Relaxed surfaces of KFeP (P4/nmm)

Miller indices refer to the conventional cell with roughly a = 4.0 Å, c = 7.6 Å. A slab's termination, or an adsorbate's site, needn't be the most stable one. Unless it was free, the lattice is the bulk crystal's, which may come from another functional.

A (001) slab (8 Fe, 8 K and 8 P atoms), relaxed in r2SCAN+rVV10:
24
Lattice="5.6206 0 0 0 5.7861 0 0 0 28.4599" pbc="T T F"
K 2.81 1.447 7.682
K 0 4.34 7.682
P 0 1.447 9.242
P 2.81 4.34 9.242
Fe 1.405 0 10.45
Fe 4.215 0 10.45
Fe 1.405 2.893 10.45
Fe 4.215 2.893 10.45
P 2.81 1.447 11.686
P 0 4.34 11.686
K 0 1.447 13.122
K 2.81 4.34 13.122
K 2.81 1.447 15.338
K 0 4.34 15.338
P 0 1.447 16.774
P 2.81 4.34 16.774
Fe 1.405 0 18.009
Fe 4.215 0 18.009
Fe 1.405 2.893 18.009
Fe 4.215 2.893 18.009
P 2.81 1.447 19.218
P 0 4.34 19.218
K 0 1.447 20.778
K 2.81 4.34 20.778
